Relaxed structures: R3c LiTaO3(11-20) on Ia-3 Gd2O3(110)

2 cells of LiTaO3(11-20) on 1 of Gd2O3(110), with [1-100] along [1-1-1]; the film is strained by +4.8% and −4.6% in the plane and +0.5% along its normal. The learned potential PET-MAD placed the film on the substrate, for up to three pairs of terminations. DFT then relaxed up to 6 Å on each side of the interface, with the rest of the substrate held and the rest of the film rigid, and the same atoms of each slab alone.

The interface (40 Gd, 32 Li, 156 O and 32 Ta atoms), relaxed in r2SCAN+rVV10:
260
Lattice="9.281 0 0 -3.0936 8.7502 0 0 0 51.84" pbc="T T F"
O 5.227 0.868 6.783
O 5.501 8.121 6.822
Gd 1.771 5.185 6.854
O 3.972 5.198 6.901
Gd 4.447 2.975 7.049
O -0.416 5.6 7.013
O 2.098 3.131 7.127
Gd -1.784 7.336 7.053
Gd 7.387 1.198 7.205
O 6.569 3.303 7.189
Gd 4.451 6.703 8.402
O -0.764 8.646 8.381
O 2.084 6.516 8.523
Gd -1.507 4.33 8.639
O -0.491 2.303 8.674
Gd 1.518 8.736 8.703
O 6.686 6.398 8.81
O 6.862 0.111 9.048
Gd 1.705 2.024 8.983
O 4.056 2.179 9.05
O 6.68 3.291 10.446
O 4.108 5.671 10.423
Gd -1.333 7.495 10.405
O -0.475 5.331 10.535
Gd 7.919 1.392 10.611
Gd 1.743 5.739 10.62
O 2.074 3.516 10.682
O 0.865 0.794 10.783
Gd 4.456 3.443 10.842
O 0.834 7.917 10.768
O 3.95 8.743 12.132
Gd 7.54 4.512 12.213
O -2.355 6.801 12.226
O 3.833 1.873 12.357
Gd 1.547 2.188 12.451
O -0.739 2.502 12.545
Gd 4.641 6.563 12.451
O 2.355 6.324 12.676
Gd 1.741 8.613 12.689
O 5.331 4.383 12.77
Gd 7.928 0.957 14.108
O 2.238 3.554 14.179
O -0.856 5.189 14.192
O 1.01 0.875 14.274
Gd 4.447 3.007 14.345
Gd -1.741 7.382 14.345
O 0.489 7.807 14.417
O 5.699 1.107 14.512
O 5.177 7.485 14.499
Gd 1.353 5.606 14.583
O 5.448 4.3 15.921
O 8.271 2.14 16.015
Gd 1.353 2.325 16.002
O 2.605 6.7 16.145
Gd 4.641 0 16.24
Gd -1.547 4.375 16.24
O 3.582 2.05 16.334
Gd 4.835 6.426 16.477
O -2.083 6.61 16.465
O 0.739 4.45 16.559
Gd 4.835 3.144 17.897
O 1.01 1.265 17.981
O 0.489 7.643 17.968
O 5.699 0.943 18.063
Gd 7.928 1.368 18.134
Gd 1.741 5.743 18.134
O 5.177 7.875 18.206
O 7.043 3.562 18.288
O 3.95 5.196 18.3
Gd -1.741 7.794 18.372
Gd 4.434 0.144 19.809
O 3.878 2.45 19.84
O 0.887 4.394 19.777
Gd 1.57 2.177 20.032
O 6.929 6.25 19.953
Gd 4.637 6.542 20.038
O 8.551 1.938 20.214
O 2.346 6.884 20.185
O -0.865 8.747 20.222
Gd -1.341 4.242 20.266
O 5.29 0.852 21.835
Gd 1.734 5.295 21.772
O 5.352 7.846 21.849
O 4.066 5.291 21.884
Gd -1.664 7.434 21.911
O 2.166 3.138 22.015
Gd 4.446 3.053 21.969
O 6.68 3.451 21.963
Gd 7.525 1.182 22.07
O -0.484 5.504 22.138
O 2.554 0.284 22.902
O -0.464 2.301 23.324
Gd 4.647 6.65 23.628
Gd 4.522 0.041 23.808
Gd -1.463 4.25 23.79
Gd 1.584 2.023 23.89
O 2.172 6.553 23.965
O 6.925 6.61 23.996
O 6.913 0.123 24.132
O 3.964 2.283 24.267
O 0.977 4.221 24.541
O 5.369 4.495 24.541
O 1.031 0.337 25.363
Ta 1.051 5.852 25.442
O 0.141 7.603 25.368
O 7.047 2.603 25.528
Ta 5.159 2.983 25.612
Ta -2.055 7.269 25.842
O 5.167 7.52 25.758
O -0.861 5.487 25.87
Ta 7.18 0.434 26.054
O 5.276 0.922 26.054
Li 3.696 0.167 26.613
Li -1.242 3.909 26.725
Li 0.858 1.562 26.75
O 2.182 5.714 26.941
Li 4.278 6.266 26.86
O 6.185 5.784 27.173
O 8.419 1.119 27.322
O 4.501 3.629 27.256
O 2.617 1.588 27.412
O 0.43 3.385 27.642
O 3.495 8.017 27.583
Li 2.443 3.607 27.746
O -1.649 7.84 27.732
O 7.007 3.358 28.238
O 0.853 7.933 28.224
Ta 5.678 4.783 28.66
Ta 2.351 6.912 28.765
Li 5.37 8.374 28.754
Ta 2.412 0.436 28.853
Ta -0.631 2.513 28.875
Li -0.709 6.38 28.904
Li 5.543 1.871 29.03
O 4.015 5.74 28.992
O 0.774 1.232 29.508
O 7.249 1.236 29.735
O 1.09 5.692 29.706
O 6.935 5.623 29.829
O 3.872 1.199 29.901
O 5.221 3.504 30.252
O -0.863 7.823 30.406
O 2.745 7.762 30.41
O -0.432 3.467 30.503
O 2.384 3.468 30.745
O 5.477 7.843 30.745
Ta 7.033 0.388 31.402
Li 0.875 1.847 31.4
Ta 3.939 2.575 31.368
Li 7.059 4.032 31.374
Ta 0.846 4.763 31.402
Li 3.968 6.223 31.4
Ta -2.248 6.95 31.368
Li 0.872 8.407 31.374
O 5.479 1.283 32.025
O -0.708 5.658 32.025
O 2.664 1.268 32.296
O 5.758 5.643 32.296
O 8.434 1.242 32.406
O 2.246 5.617 32.406
O 0.698 3.429 32.932
O 3.792 7.804 32.932
O 4.209 3.46 33.04
O -1.978 7.835 33.04
O 7.024 3.468 33.315
O 0.837 7.843 33.315
Ta -0.702 2.575 33.938
Li 2.418 4.032 33.944
Ta 2.392 6.95 33.938
Li 5.512 8.407 33.944
Ta 2.392 0.388 33.972
Li 5.515 1.847 33.97
Ta 5.486 4.763 33.972
Li -0.672 6.223 33.97
O 0.839 1.283 34.595
O 3.932 5.658 34.595
O 7.304 1.268 34.867
O 1.117 5.643 34.867
O 3.793 1.242 34.976
O 6.887 5.617 34.976
O 5.338 3.429 35.502
O -0.849 7.804 35.502
O -0.431 3.46 35.611
O 2.662 7.835 35.611
O 2.384 3.468 35.885
O 5.477 7.843 35.885
Ta 7.033 0.388 36.542
Li 0.875 1.847 36.54
Ta 3.939 2.575 36.508
Li 7.059 4.032 36.514
Ta 0.846 4.763 36.542
Li 3.968 6.223 36.54
Ta -2.248 6.95 36.508
Li 0.872 8.407 36.514
O 5.479 1.283 37.165
O -0.708 5.658 37.165
O 2.664 1.268 37.437
O 5.758 5.643 37.437
O 8.434 1.242 37.547
O 2.246 5.617 37.547
O 0.698 3.429 38.072
O 3.792 7.804 38.072
O 4.209 3.46 38.181
O -1.978 7.835 38.181
O 7.024 3.468 38.455
O 0.837 7.843 38.455
Ta 2.392 0.388 39.113
Li 5.515 1.847 39.111
Ta -0.702 2.575 39.079
Li 2.418 4.032 39.084
Ta 5.486 4.763 39.113
Li -0.672 6.223 39.111
Ta 2.392 6.95 39.079
Li 5.512 8.407 39.084
O 0.839 1.283 39.735
O 3.932 5.658 39.735
O 7.356 1.278 40.041
O 1.168 5.653 40.041
O 3.76 1.286 40.123
O 6.853 5.662 40.123
O -0.454 3.529 40.726
O 5.373 3.46 40.662
O -0.814 7.835 40.662
O 2.639 7.904 40.726
O 2.388 3.45 41.117
O 5.482 7.825 41.117
Li 7.071 4.151 41.466
Li 0.883 8.526 41.466
Li 0.991 1.818 41.649
Li 4.085 6.193 41.649
Ta 6.991 0.301 41.718
Ta 4.021 2.659 41.741
Ta 0.804 4.676 41.718
Ta -2.166 7.034 41.741
O 5.52 1.349 42.336
O -0.668 5.725 42.336
O 2.834 1.197 42.581
O 8.471 1.354 42.579
O 5.927 5.572 42.581
O 2.284 5.729 42.579
O 0.633 3.503 43.249
O 3.726 7.878 43.249
O 4.251 3.577 43.355
O -1.936 7.952 43.355
Ta -0.673 2.145 44.25
Ta 2.421 6.52 44.25
Ta 2.65 0.514 44.297
O 6.977 3.272 44.269
Ta 5.744 4.889 44.297
O 0.79 7.647 44.269
Li 5.654 1.678 44.366
Li -0.533 6.053 44.366
Li 2.124 3.466 44.587
Li 5.217 7.841 44.587
O 1.151 1.586 44.922
O 4.244 5.961 44.922
O 3.912 1.458 45.143
O 7.005 5.833 45.143
O 7.807 0.843 45.197
O 1.62 5.218 45.197

The strained slab of R3c LiTaO3(11-20) alone (32 Li, 96 O and 32 Ta atoms), relaxed in r2SCAN+rVV10:
160
Lattice="9.281 0 0 -3.0936 8.7502 0 0 0 33.6" pbc="T T F"
O 0.013 3.038 6.865
O 5.43 3.685 6.884
O 3.102 7.417 6.866
O -0.754 8.061 6.885
O 2.668 3.759 7.101
O 5.762 8.132 7.101
Li 0.57 1.28 7.426
Li 3.657 5.656 7.423
Li 7.228 3.816 7.602
Li 1.054 8.178 7.591
Ta 4.196 2.709 7.731
O -0.748 5.488 7.747
Ta -1.99 7.085 7.73
O 5.44 1.114 7.752
Ta 0.868 4.331 7.787
Ta 3.963 8.708 7.788
O 2.703 1.423 8.689
O 5.802 5.794 8.688
O 8.357 1.301 8.794
O 2.168 5.677 8.794
O 4.377 3.406 9.441
O -1.809 7.781 9.441
O 0.717 3.556 9.462
O 3.812 7.93 9.462
O 7.063 3.541 9.691
O 0.877 7.918 9.691
Ta 2.472 0.483 10.289
Ta -0.749 2.5 10.32
Ta 5.566 4.858 10.29
Ta 2.345 6.875 10.32
Li 2.533 4.014 10.377
Li 5.628 8.389 10.377
Li 5.52 1.973 10.571
Li -0.668 6.348 10.572
O 0.836 1.269 10.916
O 3.93 5.644 10.915
O 7.271 1.349 11.311
O 1.083 5.725 11.311
O 3.829 1.277 11.371
O 6.923 5.652 11.372
O 5.303 3.484 11.909
O -0.885 7.859 11.909
O -0.384 3.465 11.995
O 2.71 7.84 11.995
O 2.381 3.474 12.299
O 5.474 7.849 12.299
Ta 3.936 2.582 12.922
Li 7.056 4.039 12.928
Ta -2.251 6.957 12.922
Li 0.869 8.414 12.928
Ta 7.03 0.395 12.956
Li 0.872 1.854 12.954
Ta 0.843 4.77 12.956
Li 3.965 6.229 12.954
O 5.476 1.289 13.579
O -0.711 5.665 13.579
O 2.661 1.274 13.85
O 5.755 5.649 13.85
O 8.431 1.248 13.96
O 2.243 5.623 13.96
O 0.695 3.436 14.486
O 3.789 7.811 14.486
O 4.206 3.466 14.594
O -1.981 7.841 14.594
O 7.021 3.474 14.869
O 0.834 7.849 14.869
Ta 2.39 0.395 15.526
Li 5.512 1.854 15.524
Ta -0.705 2.582 15.492
Li 2.416 4.039 15.498
Ta 5.483 4.77 15.526
Li -0.675 6.229 15.524
Ta 2.389 6.957 15.492
Li 5.509 8.414 15.498
O 0.836 1.289 16.149
O 3.929 5.665 16.149
O 7.301 1.274 16.421
O 1.114 5.649 16.421
O 3.79 1.248 16.53
O 6.884 5.623 16.53
O 5.336 3.436 17.056
O -0.852 7.811 17.056
O -0.434 3.466 17.165
O 2.66 7.841 17.165
O 2.381 3.474 17.439
O 5.474 7.849 17.439
Ta 7.03 0.395 18.096
Li 0.872 1.854 18.094
Ta 3.936 2.582 18.062
Li 7.056 4.039 18.068
Ta 0.843 4.77 18.096
Li 3.965 6.229 18.094
Ta -2.251 6.957 18.062
Li 0.869 8.414 18.068
O 5.476 1.289 18.719
O -0.711 5.665 18.719
O 2.661 1.274 18.991
O 5.755 5.649 18.991
O 8.431 1.248 19.101
O 2.243 5.623 19.101
O 0.695 3.436 19.627
O 3.789 7.811 19.627
O 4.206 3.466 19.735
O -1.981 7.841 19.735
O 7.021 3.474 20.009
O 0.834 7.849 20.009
Ta -0.705 2.582 20.633
Li 2.416 4.039 20.638
Ta 2.389 6.957 20.633
Li 5.509 8.414 20.638
Ta 2.39 0.395 20.666
Li 5.512 1.854 20.664
Ta 5.483 4.77 20.666
Li -0.675 6.229 20.664
O 0.836 1.289 21.289
O 3.929 5.665 21.289
O 7.353 1.284 21.596
O 1.165 5.659 21.596
O 3.757 1.293 21.677
O 6.85 5.668 21.677
O 5.37 3.466 22.216
O -0.817 7.841 22.216
O -0.457 3.536 22.28
O 2.636 7.91 22.28
O 2.385 3.456 22.671
O 5.479 7.831 22.671
Li 7.068 4.157 23.02
Li 0.881 8.533 23.02
Li 0.988 1.825 23.203
Li 4.082 6.2 23.203
Ta 6.988 0.307 23.272
Ta 4.019 2.665 23.295
Ta 0.801 4.683 23.272
Ta -2.169 7.041 23.295
O 5.517 1.356 23.89
O -0.671 5.731 23.89
O 2.831 1.203 24.135
O 8.468 1.361 24.133
O 5.925 5.578 24.135
O 2.281 5.736 24.133
O 0.63 3.509 24.803
O 3.723 7.885 24.803
O 4.248 3.583 24.909
O -1.939 7.958 24.909
Ta -0.676 2.151 25.804
O 6.975 3.278 25.823
Ta 2.418 6.526 25.804
O 0.787 7.653 25.823
Ta 2.647 0.52 25.851
Li 5.651 1.684 25.92
Ta 5.741 4.895 25.851
Li -0.536 6.059 25.92
Li 2.121 3.472 26.141
Li 5.214 7.847 26.141
O 1.148 1.592 26.476
O 4.242 5.967 26.476
O 3.909 1.465 26.697
O 7.002 5.84 26.697
O 7.804 0.849 26.751
O 1.617 5.224 26.751

The interface (40 Gd, 32 Li, 156 O and 32 Ta atoms), relaxed in r2SCAN+rVV10:
260
Lattice="9.281 0 0 -3.0936 8.7502 0 0 0 51.84" pbc="T T F"
O 0.876 4.303 6.708
O 3.855 2.333 6.774
Gd 4.344 0.209 6.907
O 6.716 5.975 6.939
O 2.48 7.079 6.987
Gd 1.564 2.264 7.082
Gd 4.66 6.597 7.097
Gd -1.237 4.229 7.244
O 2.286 0.023 7.309
O -0.645 2.017 7.279
Gd 1.751 5.41 8.401
O 5.312 7.934 8.615
O 5.322 0.85 8.69
O 4.087 5.288 8.678
Gd -1.749 7.345 8.691
Gd 4.469 3.035 8.783
O 6.683 3.417 8.913
O -0.466 5.474 8.927
Gd 7.563 1.28 9.014
O 2.132 3.162 8.982
O -0.739 8.64 10.326
O 2.097 6.539 10.406
Gd 4.433 6.73 10.451
O -0.471 2.337 10.584
Gd 4.632 0 10.677
Gd -1.538 4.38 10.665
O 6.663 6.421 10.725
Gd 1.75 2.035 10.891
O 4.095 2.215 10.9
O 6.93 0.077 10.983
O 6.676 3.268 12.336
O 4.104 5.64 12.349
Gd -1.353 7.519 12.265
O -0.489 5.319 12.431
Gd 7.928 1.368 12.503
Gd 1.741 5.743 12.503
O 2.084 3.5 12.574
O 0.856 0.821 12.669
Gd 4.447 3.418 12.74
O 0.856 7.937 12.656
O 3.95 8.743 14.078
Gd 7.54 4.512 14.159
O -2.355 6.801 14.172
O 3.833 1.873 14.303
Gd 1.547 2.188 14.397
Gd 4.641 6.563 14.397
O -0.739 2.502 14.492
O 2.355 6.324 14.622
Gd 1.741 8.613 14.635
O 5.331 4.383 14.716
Gd 7.928 0.957 16.054
O 2.238 3.554 16.125
O -0.856 5.189 16.138
O 1.01 0.875 16.22
Gd 4.447 3.007 16.291
Gd -1.741 7.382 16.291
O 5.177 7.485 16.445
O 0.489 7.807 16.363
O 5.699 1.107 16.458
Gd 1.353 5.606 16.529
Gd 1.353 2.325 17.948
O 5.448 4.3 17.867
O 8.271 2.14 17.961
O 2.605 6.7 18.092
Gd 4.641 0 18.186
Gd -1.547 4.375 18.186
O 3.582 2.05 18.28
Gd 4.835 6.426 18.424
O -2.083 6.61 18.411
O 0.739 4.45 18.505
Gd 4.838 3.145 19.828
O 1.018 1.289 19.942
O 0.484 7.69 19.95
O 5.691 0.94 20.037
Gd 7.929 1.364 20.074
Gd 1.735 5.747 20.092
O 5.184 7.89 20.075
O 7.059 3.572 20.197
O 3.908 5.179 20.188
Gd -1.77 7.819 20.297
O 3.783 2.37 21.686
Gd 4.42 0.128 21.752
O 0.929 4.427 21.785
O 6.918 6.273 21.858
Gd 1.537 2.2 22.001
Gd 4.566 6.577 21.955
O -0.688 2.001 22.144
Gd -1.354 4.264 22.142
O 2.294 6.93 22.059
O 2.229 0.004 22.338
O 5.288 8.096 23.328
O 6.578 3.281 23.449
O 3.905 5.187 23.505
Gd 4.48 3.114 23.681
Gd 1.751 5.431 23.704
Gd -1.92 7.425 23.751
Gd 7.638 1.344 24.044
O 5.395 0.886 24.058
O 1.962 2.981 24.159
O -0.604 5.493 24.172
O 1.64 7.231 25.298
O -0.895 2.921 25.545
O 3.222 1.02 25.598
O 6.49 5.84 25.552
O -2.715 8.575 25.554
O 3.973 3.533 25.802
Ta 5.014 0.232 25.877
Ta -0.836 4.778 25.965
O 3.906 8.467 26.042
Ta 2.35 2.769 26.091
O 1.094 4.486 26.107
Ta 5.401 7.255 26.318
Li 5.503 4.337 26.468
Li -0.386 1.452 26.557
Li 2.288 5.962 26.559
Li -0.948 8.501 26.587
O 5.68 1.831 27.145
O 4.286 5.773 27.185
O -0.591 6.38 27.212
O 1.349 1.38 27.35
O 7.272 4.161 27.572
O 1.093 8.511 27.697
O 2.687 3.434 27.959
O 6.034 7.641 28.009
O 8.142 1.385 28.259
O 1.931 5.905 28.359
Ta 6.713 2.623 28.629
Li 4.085 1.548 28.728
Ta 3.636 4.912 28.839
Li 7.176 5.845 28.753
Ta 0.51 7.057 28.792
Ta 0.591 0.611 28.954
Li 1.006 4.021 28.983
Li 4.037 8.397 29.059
O 5.096 3.75 29.202
O -1.089 8.185 29.418
O 5.95 1.082 29.766
O -0.246 5.438 29.758
O 0.872 2.22 29.916
O 4.026 6.535 29.877
O 7.486 3.301 30.354
O 2.58 4.302 30.457
O 1.297 7.652 30.471
O 5.623 8.7 30.458
O 3.481 1.508 30.777
O 6.574 5.883 30.777
Ta 5.215 0.49 31.434
Li 8.642 1.729 31.405
Ta 2.121 2.676 31.4
Li 5.55 3.92 31.432
Ta -0.973 4.865 31.434
Li 2.454 6.104 31.405
Ta 5.214 7.052 31.4
Li -0.638 8.295 31.432
O 0.389 3.698 32.057
O 3.483 8.073 32.057
O 1.313 1.039 32.328
O 4.407 5.414 32.328
O 5.553 2.095 32.438
O -0.635 6.47 32.438
O 7.1 4.281 32.964
O 0.913 8.656 32.964
O 2.865 3.226 33.072
O 5.958 7.601 33.072
O 8.121 1.508 33.347
O 1.934 5.883 33.347
Ta 0.574 0.49 34.004
Li 4.001 1.729 33.976
Ta 6.761 2.676 33.97
Li 0.909 3.92 34.002
Ta 3.668 4.865 34.004
Li 7.095 6.104 33.976
Ta 0.574 7.052 33.97
Li 4.003 8.295 34.002
O 5.029 3.698 34.627
O -1.158 8.073 34.627
O 5.954 1.039 34.898
O -0.234 5.414 34.898
O 0.912 2.095 35.008
O 4.006 6.47 35.008
O 2.459 4.281 35.534
O 5.553 8.656 35.534
O 7.505 3.226 35.643
O 1.318 7.601 35.643
O 3.481 1.508 35.917
O 6.574 5.883 35.917
Li 8.642 1.729 36.546
Ta 2.121 2.676 36.54
Li 2.454 6.104 36.546
Ta 5.214 7.052 36.54
Ta 5.215 0.49 36.574
Li 5.55 3.92 36.572
Ta -0.973 4.865 36.574
Li -0.638 8.295 36.572
O 0.389 3.698 37.197
O 3.483 8.073 37.197
O 1.313 1.039 37.469
O 4.407 5.414 37.469
O 5.553 2.095 37.579
O -0.635 6.47 37.579
O 7.1 4.281 38.105
O 0.913 8.656 38.105
O 2.865 3.226 38.213
O 5.958 7.601 38.213
O 8.121 1.508 38.487
O 1.934 5.883 38.487
Ta 0.574 0.49 39.145
Li 4.001 1.729 39.116
Ta 6.761 2.676 39.111
Li 0.909 3.92 39.142
Ta 3.668 4.865 39.145
Li 7.095 6.104 39.116
Ta 0.574 7.052 39.111
Li 4.003 8.295 39.142
O 5.029 3.698 39.767
O -1.158 8.073 39.767
O 5.946 1.09 40.074
O -0.242 5.465 40.074
O 0.965 2.078 40.155
O 4.059 6.453 40.155
O 2.477 4.324 40.694
O 5.57 8.699 40.694
O 7.578 3.228 40.758
O 1.391 7.603 40.758
O 3.462 1.506 41.149
O 6.556 5.881 41.149
Li -0.531 1.78 41.498
Li 2.563 6.155 41.498
Li 5.483 4.02 41.681
Li -0.704 8.395 41.681
Ta 5.147 0.421 41.75
Ta 2.172 2.782 41.773
Ta -1.041 4.796 41.75
Ta 5.266 7.158 41.773
O 0.438 3.758 42.368
O 3.532 8.133 42.368
O 1.189 1.175 42.613
O 5.646 2.167 42.611
O 4.283 5.55 42.613
O -0.541 6.542 42.611
O 7.191 4.244 43.281
O 1.004 8.619 43.281
O 2.961 3.305 43.387
O 6.055 7.68 43.387
Ta 0.606 0.774 44.329
O 7.952 1.398 44.301
Ta 6.346 2.56 44.282
Ta 3.7 5.149 44.329
O 1.764 5.773 44.301
Ta 0.158 6.935 44.282
Li 0.703 3.995 44.398
Li 3.796 8.37 44.398
Li 3.565 1.262 44.619
Li 6.659 5.637 44.619
O 5.211 4.093 44.954
O -0.976 8.468 44.954
O 5.385 1.371 45.229
O 1.077 2.278 45.175
O -0.802 5.746 45.229
O 4.17 6.654 45.175

The interface (40 Gd, 32 Li, 156 O and 32 Ta atoms), relaxed in r2SCAN+rVV10:
260
Lattice="9.281 0 0 -3.0936 8.7502 0 0 0 51.84" pbc="T T F"
O 5.227 0.868 6.643
Gd 1.771 5.185 6.715
O 5.501 8.121 6.682
O 3.972 5.198 6.761
Gd 4.447 2.975 6.909
O -0.416 5.6 6.873
Gd -1.784 7.336 6.913
O 2.098 3.131 6.987
O 6.569 3.303 7.049
Gd 7.387 1.198 7.065
O -0.764 8.646 8.242
Gd 4.451 6.703 8.262
O 2.084 6.516 8.383
O -0.491 2.303 8.535
Gd -1.507 4.33 8.499
Gd 1.518 8.736 8.563
O 6.686 6.398 8.67
Gd 1.705 2.024 8.843
O 6.862 0.111 8.908
O 4.056 2.179 8.91
O 6.68 3.291 10.306
O 4.108 5.671 10.283
Gd -1.333 7.495 10.265
O -0.475 5.331 10.395
Gd 7.919 1.392 10.472
O 2.074 3.516 10.543
Gd 1.743 5.739 10.48
O 0.865 0.794 10.643
O 0.834 7.917 10.628
Gd 4.456 3.443 10.702
O 3.95 8.743 11.992
Gd 7.54 4.512 12.074
O -2.355 6.801 12.086
O 3.833 1.873 12.217
Gd 1.547 2.188 12.311
Gd 4.641 6.563 12.311
O -0.739 2.502 12.406
O 2.355 6.324 12.536
Gd 1.741 8.613 12.549
O 5.331 4.383 12.631
Gd 7.928 0.957 13.968
O 2.238 3.554 14.04
O 1.01 0.875 14.134
O -0.856 5.189 14.052
Gd 4.447 3.007 14.206
Gd -1.741 7.382 14.206
O 0.489 7.807 14.277
O 5.699 1.107 14.372
Gd 1.353 5.606 14.443
O 5.177 7.485 14.359
O 5.448 4.3 15.781
O 8.271 2.14 15.875
Gd 1.353 2.325 15.863
O 2.605 6.7 16.006
Gd 4.641 0 16.1
Gd -1.547 4.375 16.1
O 3.582 2.05 16.195
Gd 4.835 6.426 16.338
O -2.083 6.61 16.325
O 0.739 4.45 16.419
O 1.01 1.265 17.841
Gd 4.835 3.144 17.757
O 0.489 7.643 17.828
O 5.699 0.943 17.923
Gd 7.928 1.368 17.995
Gd 1.741 5.743 17.995
O 7.043 3.562 18.148
O 5.177 7.875 18.066
O 3.95 5.196 18.161
Gd -1.741 7.794 18.232
O 0.852 4.352 19.565
Gd 4.451 0.136 19.675
O 3.856 2.432 19.706
O 6.904 6.271 19.808
Gd 1.562 2.17 19.902
Gd 4.638 6.543 19.883
O 2.371 6.877 19.945
O 8.536 1.923 20.149
Gd -1.353 4.257 20.095
O -0.861 8.726 20.106
Gd 1.724 5.377 21.567
O 5.313 0.868 21.716
O 4.181 5.232 21.733
O 5.314 7.91 21.741
O 6.698 3.444 21.843
Gd -1.715 7.471 21.794
Gd 4.451 3.001 21.857
O 2.14 3.181 21.933
O -0.534 5.557 21.882
Gd 7.513 1.239 22.054
O 2.404 0.356 22.792
O 2.28 6.879 23.01
Gd 4.392 6.763 23.391
O -0.547 2.264 23.531
Gd -1.451 4.35 23.555
Gd 1.33 8.73 23.658
Gd 1.607 2.165 23.766
O -2.259 6.65 24.125
O 4.278 2.381 24.2
O 6.901 0.15 24.311
O 0.589 4.595 24.434
O 2.841 0.582 25.425
O 6.544 4.461 25.448
O 2.249 3.274 25.738
O 4.837 6.863 25.658
O 1.916 7.564 25.67
Ta 6.688 6.24 26.007
Ta 3.725 2.094 26.099
Ta 3.455 8.447 26.153
Ta 0.681 4.418 26.287
Li 0.13 7.612 26.357
Li 6.383 3.009 26.537
Li 0.336 0.918 26.622
O 5.491 1.302 26.571
O -0.702 5.737 26.606
Li 3.71 5.521 26.712
O -0.016 2.862 27.062
O 4.382 3.72 27.229
O -1.96 8.002 27.16
O 7.889 0.7 27.499
O 1.845 5.162 27.592
O 3.523 7.221 27.73
O 2.951 1.461 27.894
O 6 5.78 27.873
O 0.656 7.631 28.236
O 6.842 3.276 28.31
Li 5.225 7.517 28.604
Ta 8.236 2.116 28.791
Li -1.453 5.311 28.826
Ta -1.014 8.632 28.756
Li 4.719 0.989 28.873
Li 1.873 2.868 28.906
Ta 5.132 4.308 28.893
Ta 2.13 6.598 28.919
O 0.669 1.122 29.267
O 3.708 5.385 29.545
O -0.222 3.739 29.726
O -1.452 7.076 29.847
O 4.782 2.666 29.89
O 2.611 8.246 29.886
O 3.108 0.543 30.417
O 7.504 1.503 30.429
O 6.306 4.883 30.443
O 1.293 5.917 30.514
O 2.213 3.29 30.788
O 5.307 7.665 30.788
Li 0.144 0.878 31.443
Ta 3.573 2.121 31.411
Li 6.333 3.069 31.417
Ta 0.479 4.308 31.445
Li 3.238 5.253 31.443
Ta 6.667 6.496 31.411
Li 0.146 7.444 31.417
Ta 3.573 8.683 31.445
O 5.305 1.1 32.068
O -0.883 5.475 32.068
O 4.38 3.759 32.34
O -1.807 8.134 32.34
O 0.141 2.703 32.449
O 3.235 7.078 32.449
O 7.875 0.517 32.975
O 1.687 4.892 32.975
O 2.829 1.571 33.084
O 5.923 5.946 33.084
O 6.854 3.29 33.358
O 0.666 7.665 33.358
Li 4.785 0.878 34.013
Ta 8.213 2.121 33.981
Li 1.693 3.069 33.987
Ta 5.12 4.308 34.015
Li -1.403 5.253 34.013
Ta 2.026 6.496 33.981
Li 4.786 7.444 33.987
Ta -1.068 8.683 34.015
O 0.664 1.1 34.638
O 3.758 5.475 34.638
O -0.26 3.759 34.91
O 2.834 8.134 34.91
O 4.782 2.703 35.02
O -1.406 7.078 35.02
O 3.234 0.517 35.545
O 6.328 4.892 35.545
O 7.47 1.571 35.654
O 1.282 5.946 35.654
O 2.213 3.29 35.928
O 5.307 7.665 35.928
Li 0.144 0.878 36.584
Ta 3.573 2.121 36.552
Li 6.333 3.069 36.557
Ta 0.479 4.308 36.586
Li 3.238 5.253 36.584
Ta 6.667 6.496 36.552
Li 0.146 7.444 36.557
Ta 3.573 8.683 36.586
O 5.305 1.1 37.208
O -0.883 5.475 37.208
O 4.38 3.759 37.48
O -1.807 8.134 37.48
O 0.141 2.703 37.59
O 3.235 7.078 37.59
O 7.875 0.517 38.116
O 1.687 4.892 38.116
O 2.829 1.571 38.224
O 5.923 5.946 38.224
O 6.854 3.29 38.498
O 0.666 7.665 38.498
Ta 8.213 2.121 39.122
Li 1.693 3.069 39.127
Ta 2.026 6.496 39.122
Li 4.786 7.444 39.127
Li 4.785 0.878 39.154
Ta 5.12 4.308 39.156
Li -1.403 5.253 39.154
Ta -1.068 8.683 39.156
O 0.664 1.1 39.779
O 3.758 5.475 39.779
O -0.268 3.746 40.077
O 2.826 8.121 40.077
O 4.743 2.724 40.162
O -1.444 7.099 40.162
O 3.248 0.485 40.71
O 6.342 4.86 40.71
O 7.434 1.58 40.759
O 1.247 5.955 40.759
O 2.174 3.204 41.114
O 5.267 7.579 41.114
Li 6.244 2.992 41.516
Li 0.056 7.367 41.516
Li 0.185 0.962 41.735
Ta 3.561 2.067 41.747
Ta 0.463 4.297 41.744
Li 3.278 5.337 41.735
Ta 6.654 6.442 41.747
Ta 3.557 8.672 41.744
O 5.357 1.175 42.39
O -0.83 5.55 42.39
O 4.499 3.709 42.654
O -1.688 8.085 42.654
O -0.027 2.889 42.9
O 3.066 7.265 42.9
O 8.076 0.508 43.068
O 1.888 4.883 43.068
O 2.767 1.583 43.372
O 5.86 5.958 43.372
Li 1.655 2.946 44.184
Li 4.749 7.321 44.184
Ta 8.135 1.803 44.432
O 6.995 3.547 44.434
Ta 5.089 4.182 44.356
Ta 1.948 6.178 44.432
O 0.808 7.922 44.434
Ta -1.099 8.557 44.356
Li 5.016 0.995 44.614
Li -1.171 5.37 44.614
O 0.636 1.249 45.007
O 3.729 5.624 45.007
O 6.901 0.878 45.34
O 4.418 2.801 45.25
O 0.714 5.253 45.34
O -1.769 7.176 45.25
